Relaxed structures from a DFT study of an adlayer of atomic Cl on Cu(111)

They can include metastable forms and reference structures, such as a clean host or a free molecule. Learned potentials proposed many of the starting structures, and made any amorphous part.

A slab (Cl5Cu64), relaxed in rev-vdW-DF2 with the first 32 atoms held:
69
Lattice="10.2041 0 0 -5.102 8.837 0 0 0 22.5" pbc="T T F"
Cu 1.276 0.736 6
Cu 3.826 0.736 6
Cu 6.378 0.736 6
Cu 8.929 0.736 6
Cu 0 2.946 6
Cu 2.551 2.946 6
Cu 5.102 2.946 6
Cu 7.653 2.946 6
Cu -1.276 5.155 6
Cu 1.275 5.155 6
Cu 3.826 5.155 6
Cu 6.378 5.155 6
Cu -2.551 7.364 6
Cu 0 7.364 6
Cu 2.551 7.364 6
Cu 5.102 7.364 6
Cu 0 0 8.083
Cu 2.551 0 8.083
Cu 5.102 0 8.083
Cu 7.653 0 8.083
Cu -1.276 2.209 8.083
Cu 1.275 2.209 8.083
Cu 3.826 2.209 8.083
Cu 6.378 2.209 8.083
Cu -2.551 4.418 8.083
Cu 0 4.418 8.083
Cu 2.551 4.418 8.083
Cu 5.102 4.418 8.083
Cu -3.827 6.628 8.083
Cu -1.276 6.628 8.083
Cu 1.276 6.628 8.083
Cu 3.826 6.628 8.083
Cu 1.252 3.691 10.131
Cu 3.829 3.692 10.135
Cu -1.288 8.105 10.142
Cu 3.826 8.12 10.149
Cu -0.025 1.485 10.19
Cu 2.531 1.455 10.165
Cu 5.087 1.493 10.184
Cu 7.654 1.467 10.163
Cu -1.295 3.686 10.158
Cu 6.37 3.684 10.153
Cu -2.565 5.894 10.204
Cu -0.016 5.905 10.155
Cu 2.538 5.872 10.172
Cu 5.085 5.908 10.162
Cu -3.827 8.098 10.161
Cu 1.248 8.123 10.152
Cu 2.538 2.948 12.128
Cu 2.526 7.357 12.141
Cu 6.35 0.722 12.219
Cu 1.284 0.776 12.228
Cu 3.806 0.776 12.236
Cu 0.006 2.937 12.213
Cu 5.058 2.948 12.229
Cu 7.647 2.96 12.192
Cu -1.307 5.159 12.225
Cu 1.285 5.179 12.235
Cu 3.767 5.178 12.229
Cu 6.385 5.174 12.228
Cu 5.08 7.347 12.208
Cu -2.558 7.362 12.226
Cu 0.015 7.368 12.202
Cu 8.893 0.728 12.284
Cl 7.34 1.635 14.098
Cl -0.007 4.384 14.073
Cl 5.064 4.519 14.072
Cl -1.208 8.118 14.072
Cl -4.885 8.685 14.088

A slab (Cl6Cu64), relaxed in rev-vdW-DF2 with the first 32 atoms held:
70
Lattice="10.2041 0 0 -5.102 8.837 0 0 0 22.5" pbc="T T F"
Cu 1.276 0.736 6
Cu 3.826 0.736 6
Cu 6.378 0.736 6
Cu 8.929 0.736 6
Cu 0 2.946 6
Cu 2.551 2.946 6
Cu 5.102 2.946 6
Cu 7.653 2.946 6
Cu -1.276 5.155 6
Cu 1.275 5.155 6
Cu 3.826 5.155 6
Cu 6.378 5.155 6
Cu -2.551 7.364 6
Cu 0 7.364 6
Cu 2.551 7.364 6
Cu 5.102 7.364 6
Cu 0 0 8.083
Cu 2.551 0 8.083
Cu 5.102 0 8.083
Cu 7.653 0 8.083
Cu -1.276 2.209 8.083
Cu 1.275 2.209 8.083
Cu 3.826 2.209 8.083
Cu 6.378 2.209 8.083
Cu -2.551 4.418 8.083
Cu 0 4.418 8.083
Cu 2.551 4.418 8.083
Cu 5.102 4.418 8.083
Cu -3.827 6.628 8.083
Cu -1.276 6.628 8.083
Cu 1.276 6.628 8.083
Cu 3.826 6.628 8.083
Cu 0.008 1.498 10.156
Cu 2.561 1.468 10.17
Cu 5.083 1.475 10.171
Cu 7.619 1.488 10.156
Cu -1.296 3.68 10.152
Cu 1.265 3.698 10.171
Cu 3.817 3.689 10.17
Cu 6.37 3.712 10.163
Cu -2.559 5.89 10.17
Cu -0.002 5.903 10.169
Cu 2.522 5.89 10.168
Cu 5.1 5.893 10.17
Cu -3.841 8.123 10.15
Cu -1.296 8.114 10.17
Cu 1.281 8.103 10.152
Cu 3.827 8.083 10.155
Cu 8.918 0.747 12.144
Cu 1.232 0.745 12.226
Cu 6.41 0.746 12.227
Cu -0.034 2.92 12.226
Cu 7.656 2.931 12.217
Cu 2.554 2.969 12.196
Cu 5.078 2.954 12.196
Cu -1.302 5.182 12.187
Cu 3.823 5.15 12.192
Cu -0.018 7.35 12.186
Cu -2.542 7.381 12.187
Cu 2.56 7.402 12.222
Cu 5.071 7.408 12.226
Cu 3.81 0.754 12.288
Cu 1.276 5.165 12.29
Cu 6.364 5.155 12.283
Cl 2.297 1.679 14.088
Cl 6.32 3.385 14.09
Cl -0.277 4.338 14.069
Cl 2.829 6.008 14.087
Cl -3.774 6.917 14.071
Cl 0.209 8.653 14.067

A slab (Cl6Cu64), relaxed in rev-vdW-DF2 with the first 32 atoms held:
70
Lattice="10.2041 0 0 -5.102 8.837 0 0 0 22.5" pbc="T T F"
Cu 1.276 0.736 6
Cu 3.826 0.736 6
Cu 6.378 0.736 6
Cu 8.929 0.736 6
Cu 0 2.946 6
Cu 2.551 2.946 6
Cu 5.102 2.946 6
Cu 7.653 2.946 6
Cu -1.276 5.155 6
Cu 1.275 5.155 6
Cu 3.826 5.155 6
Cu 6.378 5.155 6
Cu -2.551 7.364 6
Cu 0 7.364 6
Cu 2.551 7.364 6
Cu 5.102 7.364 6
Cu 0 0 8.083
Cu 2.551 0 8.083
Cu 5.102 0 8.083
Cu 7.653 0 8.083
Cu -1.276 2.209 8.083
Cu 1.275 2.209 8.083
Cu 3.826 2.209 8.083
Cu 6.378 2.209 8.083
Cu -2.551 4.418 8.083
Cu 0 4.418 8.083
Cu 2.551 4.418 8.083
Cu 5.102 4.418 8.083
Cu -3.827 6.628 8.083
Cu -1.276 6.628 8.083
Cu 1.276 6.628 8.083
Cu 3.826 6.628 8.083
Cu 2.537 1.481 10.148
Cu -1.281 8.099 10.146
Cu 0.002 1.468 10.162
Cu 5.069 1.49 10.165
Cu 7.657 1.495 10.161
Cu -1.3 3.701 10.173
Cu 1.255 3.695 10.162
Cu 3.832 3.697 10.155
Cu 6.387 3.676 10.161
Cu -2.566 5.909 10.178
Cu 0.007 5.885 10.168
Cu 2.538 5.891 10.182
Cu 5.079 5.887 10.171
Cu -3.846 8.096 10.158
Cu 1.272 8.087 10.162
Cu 3.812 8.124 10.154
Cu 6.354 0.739 12.146
Cu 8.898 0.725 12.239
Cu 1.238 0.753 12.192
Cu 3.86 0.752 12.225
Cu 2.553 2.905 12.165
Cu 5.1 2.924 12.223
Cu 0.013 2.969 12.181
Cu -1.302 5.164 12.211
Cu 6.374 5.183 12.207
Cu -2.573 7.361 12.224
Cu 0.016 7.402 12.216
Cu 2.518 7.399 12.225
Cu 5.105 7.363 12.195
Cu 7.635 2.943 12.294
Cu 1.249 5.173 12.28
Cu 3.817 5.162 12.252
Cl 2.5 0.089 14.037
Cl -0.963 2.162 14.08
Cl 6.17 3.875 14.093
Cl 2.579 4.144 14.062
Cl -0.362 6.084 14.1
Cl 3.857 7.425 14.117

A slab (Cl6Cu64), relaxed in rev-vdW-DF2 with the first 32 atoms held:
70
Lattice="10.2041 0 0 -5.102 8.837 0 0 0 22.5" pbc="T T F"
Cu 1.276 0.736 6
Cu 3.826 0.736 6
Cu 6.378 0.736 6
Cu 8.929 0.736 6
Cu 0 2.946 6
Cu 2.551 2.946 6
Cu 5.102 2.946 6
Cu 7.653 2.946 6
Cu -1.276 5.155 6
Cu 1.275 5.155 6
Cu 3.826 5.155 6
Cu 6.378 5.155 6
Cu -2.551 7.364 6
Cu 0 7.364 6
Cu 2.551 7.364 6
Cu 5.102 7.364 6
Cu 0 0 8.083
Cu 2.551 0 8.083
Cu 5.102 0 8.083
Cu 7.653 0 8.083
Cu -1.276 2.209 8.083
Cu 1.275 2.209 8.083
Cu 3.826 2.209 8.083
Cu 6.378 2.209 8.083
Cu -2.551 4.418 8.083
Cu 0 4.418 8.083
Cu 2.551 4.418 8.083
Cu 5.102 4.418 8.083
Cu -3.827 6.628 8.083
Cu -1.276 6.628 8.083
Cu 1.276 6.628 8.083
Cu 3.826 6.628 8.083
Cu 2.538 1.481 10.148
Cu 5.101 1.477 10.146
Cu -0.021 1.483 10.162
Cu 7.663 1.47 10.168
Cu -1.303 3.693 10.173
Cu 1.282 3.683 10.162
Cu 3.821 3.701 10.158
Cu 6.355 3.685 10.177
Cu -2.541 5.885 10.161
Cu -0.016 5.876 10.161
Cu 2.524 5.892 10.154
Cu 5.095 5.913 10.171
Cu -3.836 8.087 10.155
Cu -1.306 8.119 10.165
Cu 1.286 8.11 10.161
Cu 3.82 8.111 10.182
Cu -0.013 7.382 12.146
Cu 3.831 0.699 12.225
Cu 6.354 0.703 12.216
Cu 1.313 0.753 12.165
Cu -0.013 2.921 12.181
Cu 2.52 2.969 12.193
Cu 5.095 2.966 12.223
Cu 7.633 2.963 12.211
Cu 6.352 5.143 12.207
Cu 1.271 5.186 12.241
Cu 3.83 5.153 12.195
Cu -2.533 7.375 12.223
Cu 2.505 7.374 12.225
Cu 8.902 0.748 12.281
Cu -1.281 5.17 12.293
Cu 5.092 7.368 12.251
Cl 3.729 2.207 14.037
Cl 0.258 0.102 14.062
Cl 7.316 1.683 14.099
Cl 0.205 4.159 14.083
Cl -2.812 5.965 14.093
Cl 3.143 6.199 14.117

A slab (Cl6Cu64), relaxed in rev-vdW-DF2 with the first 32 atoms held:
70
Lattice="10.2041 0 0 -5.102 8.837 0 0 0 22.5" pbc="T T F"
Cu 1.276 0.736 6
Cu 3.826 0.736 6
Cu 6.378 0.736 6
Cu 8.929 0.736 6
Cu 0 2.946 6
Cu 2.551 2.946 6
Cu 5.102 2.946 6
Cu 7.653 2.946 6
Cu -1.276 5.155 6
Cu 1.275 5.155 6
Cu 3.826 5.155 6
Cu 6.378 5.155 6
Cu -2.551 7.364 6
Cu 0 7.364 6
Cu 2.551 7.364 6
Cu 5.102 7.364 6
Cu 0 0 8.083
Cu 2.551 0 8.083
Cu 5.102 0 8.083
Cu 7.653 0 8.083
Cu -1.276 2.209 8.083
Cu 1.275 2.209 8.083
Cu 3.826 2.209 8.083
Cu 6.378 2.209 8.083
Cu -2.551 4.418 8.083
Cu 0 4.418 8.083
Cu 2.551 4.418 8.083
Cu 5.102 4.418 8.083
Cu -3.827 6.628 8.083
Cu -1.276 6.628 8.083
Cu 1.276 6.628 8.083
Cu 3.826 6.628 8.083
Cu -0.015 1.483 10.138
Cu 2.548 1.481 10.149
Cu 7.642 1.477 10.141
Cu -2.567 5.901 10.138
Cu 5.092 5.896 10.139
Cu 5.109 1.478 10.152
Cu -1.284 3.696 10.19
Cu 1.271 3.693 10.163
Cu 3.807 3.69 10.191
Cu 6.367 3.679 10.181
Cu -0.004 5.9 10.15
Cu 2.557 5.896 10.151
Cu -3.835 8.115 10.189
Cu -1.279 8.11 10.163
Cu 1.254 8.11 10.193
Cu 3.816 8.098 10.18
Cu 1.258 0.733 12.221
Cu 3.828 0.724 12.191
Cu 6.37 0.748 12.247
Cu 8.945 0.716 12.18
Cu -0.038 2.991 12.197
Cu 2.555 2.966 12.244
Cu 5.094 2.97 12.222
Cu 7.653 2.961 12.237
Cu 1.277 5.144 12.193
Cu 6.392 5.134 12.182
Cu -1.294 5.151 12.22
Cu 3.819 5.165 12.241
Cu -2.59 7.41 12.196
Cu 2.544 7.39 12.22
Cu 5.101 7.379 12.237
Cu 0.003 7.383 12.251
Cl 1.128 2.252 14.042
Cl -1.445 6.66 14.044
Cl 7.846 1.45 14.064
Cl 4.49 1.803 14.113
Cl 5.271 5.857 14.062
Cl 1.907 6.252 14.113

A slab (Cl7Cu64), relaxed in rev-vdW-DF2 with the first 32 atoms held:
71
Lattice="10.2041 0 0 -5.102 8.837 0 0 0 22.5" pbc="T T F"
Cu 1.276 0.736 6
Cu 3.826 0.736 6
Cu 6.378 0.736 6
Cu 8.929 0.736 6
Cu 0 2.946 6
Cu 2.551 2.946 6
Cu 5.102 2.946 6
Cu 7.653 2.946 6
Cu -1.276 5.155 6
Cu 1.275 5.155 6
Cu 3.826 5.155 6
Cu 6.378 5.155 6
Cu -2.551 7.364 6
Cu 0 7.364 6
Cu 2.551 7.364 6
Cu 5.102 7.364 6
Cu 0 0 8.083
Cu 2.551 0 8.083
Cu 5.102 0 8.083
Cu 7.653 0 8.083
Cu -1.276 2.209 8.083
Cu 1.275 2.209 8.083
Cu 3.826 2.209 8.083
Cu 6.378 2.209 8.083
Cu -2.551 4.418 8.083
Cu 0 4.418 8.083
Cu 2.551 4.418 8.083
Cu 5.102 4.418 8.083
Cu -3.827 6.628 8.083
Cu -1.276 6.628 8.083
Cu 1.276 6.628 8.083
Cu 3.826 6.628 8.083
Cu 0.006 1.468 10.155
Cu 2.555 1.474 10.166
Cu 5.084 1.496 10.173
Cu 7.645 1.489 10.182
Cu -1.295 3.696 10.162
Cu 1.258 3.696 10.162
Cu 3.844 3.693 10.165
Cu 6.387 3.669 10.175
Cu -2.559 5.908 10.155
Cu 0.016 5.896 10.169
Cu 2.539 5.883 10.174
Cu 5.076 5.899 10.173
Cu -3.85 8.094 10.157
Cu -1.278 8.109 10.155
Cu 1.27 8.104 10.159
Cu 3.82 8.126 10.157
Cu 6.395 0.744 12.183
Cu 8.917 0.721 12.234
Cu 1.264 0.763 12.194
Cu 2.551 2.916 12.166
Cu 0.02 2.962 12.179
Cu -1.297 5.162 12.187
Cu 6.376 5.2 12.167
Cu -2.562 7.36 12.198
Cu 0.002 7.385 12.221
Cu 2.519 7.375 12.179
Cu 5.1 7.375 12.235
Cu 3.82 0.746 12.254
Cu 5.108 2.952 12.275
Cu 7.643 2.976 12.304
Cu 1.257 5.162 12.296
Cu 3.823 5.162 12.27
Cl 5.237 0.808 14.116
Cl -1.038 2.188 14.056
Cl 2.644 4.088 14.081
Cl 6.225 4.111 14.113
Cl -0.297 5.994 14.076
Cl 3.703 7.418 14.106
Cl -3.163 8.513 14.089

A slab (Cl7Cu64), relaxed in rev-vdW-DF2 with the first 32 atoms held:
71
Lattice="10.2041 0 0 -5.102 8.837 0 0 0 22.5" pbc="T T F"
Cu 1.276 0.736 6
Cu 3.826 0.736 6
Cu 6.378 0.736 6
Cu 8.929 0.736 6
Cu 0 2.946 6
Cu 2.551 2.946 6
Cu 5.102 2.946 6
Cu 7.653 2.946 6
Cu -1.276 5.155 6
Cu 1.275 5.155 6
Cu 3.826 5.155 6
Cu 6.378 5.155 6
Cu -2.551 7.364 6
Cu 0 7.364 6
Cu 2.551 7.364 6
Cu 5.102 7.364 6
Cu 0 0 8.083
Cu 2.551 0 8.083
Cu 5.102 0 8.083
Cu 7.653 0 8.083
Cu -1.276 2.209 8.083
Cu 1.275 2.209 8.083
Cu 3.826 2.209 8.083
Cu 6.378 2.209 8.083
Cu -2.551 4.418 8.083
Cu 0 4.418 8.083
Cu 2.551 4.418 8.083
Cu 5.102 4.418 8.083
Cu -3.827 6.628 8.083
Cu -1.276 6.628 8.083
Cu 1.276 6.628 8.083
Cu 3.826 6.628 8.083
Cu 0.001 1.484 10.162
Cu 2.553 1.476 10.157
Cu 5.089 1.502 10.155
Cu 7.629 1.472 10.153
Cu -1.276 3.686 10.176
Cu 1.246 3.687 10.169
Cu 3.827 3.707 10.177
Cu 6.388 3.679 10.158
Cu -2.564 5.903 10.162
Cu 0.014 5.897 10.167
Cu 2.545 5.876 10.17
Cu 5.081 5.91 10.176
Cu -3.843 8.089 10.176
Cu -1.288 8.099 10.161
Cu 1.257 8.1 10.166
Cu 3.829 8.115 10.161
Cu 3.806 0.749 12.201
Cu 6.381 0.743 12.193
Cu 8.912 0.724 12.184
Cu 1.276 0.76 12.184
Cu 2.568 2.934 12.17
Cu 5.09 2.943 12.236
Cu 7.627 2.967 12.22
Cu -1.297 5.137 12.18
Cu 6.391 5.18 12.18
Cu -2.554 7.363 12.242
Cu 2.506 7.389 12.162
Cu 0.012 2.946 12.293
Cu 1.268 5.155 12.253
Cu 3.818 5.168 12.298
Cu -0.001 7.364 12.253
Cu 5.092 7.386 12.298
Cl 5.106 0.738 14.093
Cl 8.745 2.053 14.055
Cl 1.666 3.653 14.101
Cl 5.704 4.201 14.101
Cl -0.775 6.172 14.112
Cl 3.432 6.778 14.104
Cl -3.661 8.33 14.081

A slab (Cl7Cu64), relaxed in rev-vdW-DF2 with the first 32 atoms held:
71
Lattice="10.2041 0 0 -5.102 8.837 0 0 0 22.5" pbc="T T F"
Cu 1.276 0.736 6
Cu 3.826 0.736 6
Cu 6.378 0.736 6
Cu 8.929 0.736 6
Cu 0 2.946 6
Cu 2.551 2.946 6
Cu 5.102 2.946 6
Cu 7.653 2.946 6
Cu -1.276 5.155 6
Cu 1.275 5.155 6
Cu 3.826 5.155 6
Cu 6.378 5.155 6
Cu -2.551 7.364 6
Cu 0 7.364 6
Cu 2.551 7.364 6
Cu 5.102 7.364 6
Cu 0 0 8.083
Cu 2.551 0 8.083
Cu 5.102 0 8.083
Cu 7.653 0 8.083
Cu -1.276 2.209 8.083
Cu 1.275 2.209 8.083
Cu 3.826 2.209 8.083
Cu 6.378 2.209 8.083
Cu -2.551 4.418 8.083
Cu 0 4.418 8.083
Cu 2.551 4.418 8.083
Cu 5.102 4.418 8.083
Cu -3.827 6.628 8.083
Cu -1.276 6.628 8.083
Cu 1.276 6.628 8.083
Cu 3.826 6.628 8.083
Cu 0.014 1.486 10.166
Cu 2.56 1.461 10.174
Cu 5.082 1.485 10.162
Cu 7.632 1.487 10.163
Cu -1.289 3.672 10.178
Cu 1.247 3.689 10.175
Cu 3.817 3.698 10.155
Cu 6.392 3.687 10.171
Cu -2.557 5.894 10.161
Cu -0.008 5.915 10.156
Cu 2.526 5.883 10.157
Cu 5.1 5.898 10.156
Cu -3.845 8.124 10.17
Cu -1.287 8.117 10.179
Cu 1.282 8.096 10.154
Cu 3.83 8.101 10.165
Cu 6.393 0.749 12.183
Cu 8.925 0.705 12.162
Cu 2.548 2.989 12.17
Cu 5.077 2.95 12.185
Cu 3.815 5.149 12.198
Cu -1.31 5.169 12.18
Cu 1.273 5.167 12.235
Cu 6.377 5.174 12.227
Cu -0.014 7.35 12.223
Cu -2.536 7.373 12.182
Cu 2.539 7.388 12.194
Cu 1.277 0.744 12.265
Cu 3.813 0.766 12.302
Cu -0.01 2.953 12.285
Cu 7.63 2.951 12.301
Cu 5.095 7.375 12.251
Cl 8.989 1.847 14.089
Cl 2.371 1.879 14.108
Cl 6.069 3.77 14.079
Cl -0.122 5.13 14.106
Cl 3.191 6.287 14.09
Cl -3.696 7.387 14.116
Cl 0.224 8.791 14.055

A slab (Cl7Cu64), relaxed in rev-vdW-DF2 with the first 32 atoms held:
71
Lattice="10.2041 0 0 -5.102 8.837 0 0 0 22.5" pbc="T T F"
Cu 1.276 0.736 6
Cu 3.826 0.736 6
Cu 6.378 0.736 6
Cu 8.929 0.736 6
Cu 0 2.946 6
Cu 2.551 2.946 6
Cu 5.102 2.946 6
Cu 7.653 2.946 6
Cu -1.276 5.155 6
Cu 1.275 5.155 6
Cu 3.826 5.155 6
Cu 6.378 5.155 6
Cu -2.551 7.364 6
Cu 0 7.364 6
Cu 2.551 7.364 6
Cu 5.102 7.364 6
Cu 0 0 8.083
Cu 2.551 0 8.083
Cu 5.102 0 8.083
Cu 7.653 0 8.083
Cu -1.276 2.209 8.083
Cu 1.275 2.209 8.083
Cu 3.826 2.209 8.083
Cu 6.378 2.209 8.083
Cu -2.551 4.418 8.083
Cu 0 4.418 8.083
Cu 2.551 4.418 8.083
Cu 5.102 4.418 8.083
Cu -3.827 6.628 8.083
Cu -1.276 6.628 8.083
Cu 1.276 6.628 8.083
Cu 3.826 6.628 8.083
Cu 0.01 1.466 10.153
Cu 2.547 1.497 10.156
Cu 5.087 1.473 10.156
Cu 7.636 1.483 10.162
Cu -1.293 3.683 10.177
Cu 1.254 3.677 10.155
Cu 3.811 3.702 10.177
Cu 6.394 3.678 10.172
Cu -2.578 5.896 10.169
Cu -0.001 5.895 10.161
Cu 2.556 5.907 10.179
Cu 5.098 5.871 10.165
Cu -3.821 8.096 10.165
Cu -1.279 8.097 10.157
Cu 1.279 8.083 10.174
Cu 3.806 8.11 10.163
Cu 1.254 0.733 12.196
Cu 3.831 0.747 12.196
Cu 8.93 0.714 12.184
Cu 6.365 0.753 12.185
Cu 2.545 2.937 12.232
Cu 5.069 2.926 12.174
Cu 0.01 2.962 12.214
Cu -1.272 5.132 12.179
Cu 1.25 5.174 12.181
Cu -0.012 7.353 12.238
Cu 5.133 7.38 12.16
Cu 7.629 2.939 12.301
Cu 6.375 5.148 12.256
Cu 3.819 5.159 12.292
Cu -2.56 7.362 12.254
Cu 2.543 7.378 12.302
Cl 2.542 0.72 14.09
Cl -1.087 2.033 14.055
Cl 5.985 3.634 14.101
Cl 1.928 4.183 14.103
Cl -1.798 6.156 14.115
Cl 4.214 6.753 14.098
Cl 1.09 8.32 14.08

A slab (Cl8Cu64), relaxed in rev-vdW-DF2 with the first 32 atoms held:
72
Lattice="10.2041 0 0 -5.102 8.837 0 0 0 22.5" pbc="T T F"
Cu 1.276 0.736 6
Cu 3.826 0.736 6
Cu 6.378 0.736 6
Cu 8.929 0.736 6
Cu 0 2.946 6
Cu 2.551 2.946 6
Cu 5.102 2.946 6
Cu 7.653 2.946 6
Cu -1.276 5.155 6
Cu 1.275 5.155 6
Cu 3.826 5.155 6
Cu 6.378 5.155 6
Cu -2.551 7.364 6
Cu 0 7.364 6
Cu 2.551 7.364 6
Cu 5.102 7.364 6
Cu 0 0 8.083
Cu 2.551 0 8.083
Cu 5.102 0 8.083
Cu 7.653 0 8.083
Cu -1.276 2.209 8.083
Cu 1.275 2.209 8.083
Cu 3.826 2.209 8.083
Cu 6.378 2.209 8.083
Cu -2.551 4.418 8.083
Cu 0 4.418 8.083
Cu 2.551 4.418 8.083
Cu 5.102 4.418 8.083
Cu -3.827 6.628 8.083
Cu -1.276 6.628 8.083
Cu 1.276 6.628 8.083
Cu 3.826 6.628 8.083
Cu -0.009 1.466 10.147
Cu 3.817 3.675 10.147
Cu -2.56 5.884 10.147
Cu 1.266 8.093 10.147
Cu 2.564 1.483 10.187
Cu 5.084 1.474 10.152
Cu 7.651 1.48 10.179
Cu -1.294 3.683 10.152
Cu 1.273 3.689 10.179
Cu 6.391 3.692 10.187
Cu 0.013 5.902 10.187
Cu 2.533 5.893 10.152
Cu 5.1 5.899 10.179
Cu -3.845 8.102 10.152
Cu -1.278 8.108 10.179
Cu 3.84 8.111 10.187
Cu 1.244 0.726 12.158
Cu 6.386 0.748 12.157
Cu 5.071 2.935 12.158
Cu 0.009 2.957 12.157
Cu -1.307 5.144 12.158
Cu 3.835 5.166 12.157
Cu -2.543 7.376 12.157
Cu 2.52 7.354 12.158
Cu 3.806 0.744 12.303
Cu 8.92 0.729 12.292
Cu 2.542 2.938 12.292
Cu 7.633 2.954 12.303
Cu 6.369 5.148 12.292
Cu 1.255 5.163 12.303
Cu -0.009 7.357 12.292
Cu 5.082 7.372 12.303
Cl 5.348 0.152 14.062
Cl 2.245 1.312 14.088
Cl -1.03 2.361 14.062
Cl 6.072 3.521 14.088
Cl 2.797 4.57 14.062
Cl -0.306 5.73 14.088
Cl -3.581 6.78 14.062
Cl 3.52 7.939 14.088

A slab (Cl8Cu64), relaxed in rev-vdW-DF2 with the first 32 atoms held:
72
Lattice="10.2041 0 0 -5.102 8.837 0 0 0 22.5" pbc="T T F"
Cu 1.276 0.736 6
Cu 3.826 0.736 6
Cu 6.378 0.736 6
Cu 8.929 0.736 6
Cu 0 2.946 6
Cu 2.551 2.946 6
Cu 5.102 2.946 6
Cu 7.653 2.946 6
Cu -1.276 5.155 6
Cu 1.275 5.155 6
Cu 3.826 5.155 6
Cu 6.378 5.155 6
Cu -2.551 7.364 6
Cu 0 7.364 6
Cu 2.551 7.364 6
Cu 5.102 7.364 6
Cu 0 0 8.083
Cu 2.551 0 8.083
Cu 5.102 0 8.083
Cu 7.653 0 8.083
Cu -1.276 2.209 8.083
Cu 1.275 2.209 8.083
Cu 3.826 2.209 8.083
Cu 6.378 2.209 8.083
Cu -2.551 4.418 8.083
Cu 0 4.418 8.083
Cu 2.551 4.418 8.083
Cu 5.102 4.418 8.083
Cu -3.827 6.628 8.083
Cu -1.276 6.628 8.083
Cu 1.276 6.628 8.083
Cu 3.826 6.628 8.083
Cu 7.643 1.467 10.147
Cu 1.265 3.676 10.147
Cu 5.092 5.885 10.147
Cu -1.286 8.094 10.147
Cu 0.013 1.484 10.186
Cu 2.532 1.476 10.152
Cu 5.099 1.481 10.179
Cu -1.278 3.69 10.179
Cu 3.84 3.693 10.186
Cu 6.359 3.685 10.152
Cu -2.538 5.902 10.186
Cu -0.019 5.894 10.152
Cu 2.548 5.9 10.179
Cu -3.83 8.109 10.179
Cu 1.289 8.112 10.186
Cu 3.808 8.103 10.152
Cu 3.834 0.75 12.157
Cu 8.897 0.728 12.157
Cu 2.52 2.938 12.157
Cu 7.66 2.959 12.157
Cu 6.346 5.147 12.157
Cu 1.283 5.168 12.157
Cu -0.031 7.356 12.157
Cu 5.109 7.377 12.157
Cu 1.254 0.746 12.304
Cu 6.368 0.732 12.293
Cu -0.01 2.941 12.293
Cu 5.081 2.956 12.304
Cu -1.296 5.165 12.304
Cu 3.817 5.15 12.293
Cu -2.561 7.359 12.293
Cu 2.53 7.374 12.304
Cl 2.793 0.161 14.062
Cl -0.311 1.32 14.088
Cl 6.619 2.37 14.062
Cl 3.516 3.53 14.088
Cl 0.242 4.58 14.062
Cl -2.862 5.739 14.088
Cl 4.068 6.789 14.063
Cl 0.964 7.948 14.088

A slab (Cl8Cu64), relaxed in rev-vdW-DF2 with the first 32 atoms held:
72
Lattice="10.2041 0 0 -5.102 8.837 0 0 0 22.5" pbc="T T F"
Cu 1.276 0.736 6
Cu 3.826 0.736 6
Cu 6.378 0.736 6
Cu 8.929 0.736 6
Cu 0 2.946 6
Cu 2.551 2.946 6
Cu 5.102 2.946 6
Cu 7.653 2.946 6
Cu -1.276 5.155 6
Cu 1.275 5.155 6
Cu 3.826 5.155 6
Cu 6.378 5.155 6
Cu -2.551 7.364 6
Cu 0 7.364 6
Cu 2.551 7.364 6
Cu 5.102 7.364 6
Cu 0 0 8.083
Cu 2.551 0 8.083
Cu 5.102 0 8.083
Cu 7.653 0 8.083
Cu -1.276 2.209 8.083
Cu 1.275 2.209 8.083
Cu 3.826 2.209 8.083
Cu 6.378 2.209 8.083
Cu -2.551 4.418 8.083
Cu 0 4.418 8.083
Cu 2.551 4.418 8.083
Cu 5.102 4.418 8.083
Cu -3.827 6.628 8.083
Cu -1.276 6.628 8.083
Cu 1.276 6.628 8.083
Cu 3.826 6.628 8.083
Cu 0.007 1.469 10.127
Cu 7.64 1.477 10.13
Cu -1.286 3.691 10.13
Cu 2.566 1.468 10.152
Cu 5.07 1.493 10.184
Cu 1.261 3.686 10.153
Cu 3.84 3.702 10.199
Cu 6.36 3.692 10.201
Cu -2.584 5.909 10.184
Cu 0.001 5.92 10.159
Cu 2.575 5.877 10.16
Cu 5.092 5.869 10.199
Cu -3.815 8.09 10.152
Cu -1.269 8.097 10.229
Cu 1.251 8.086 10.159
Cu 3.816 8.11 10.153
Cu 6.41 0.746 12.135
Cu 1.232 0.761 12.139
Cu 2.519 2.933 12.149
Cu -1.268 5.121 12.135
Cu 5.097 7.397 12.149
Cu 8.914 0.715 12.197
Cu 7.68 2.93 12.163
Cu 0.011 2.969 12.197
Cu 1.264 5.126 12.178
Cu 2.57 7.388 12.178
Cu 3.838 0.757 12.331
Cu 5.084 2.945 12.332
Cu 6.369 5.17 12.332
Cu -2.564 7.343 12.331
Cu 3.812 5.163 12.389
Cu 0.01 7.358 12.403
Cl 2.245 0.175 14.045
Cl 1.872 6.283 14.042
Cl 5.492 0.352 14.115
Cl -0.662 1.855 14.069
Cl 3.393 3.372 14.133
Cl 6.649 3.524 14.067
Cl -1.386 6.112 14.115
Cl 5.153 6.42 14.132
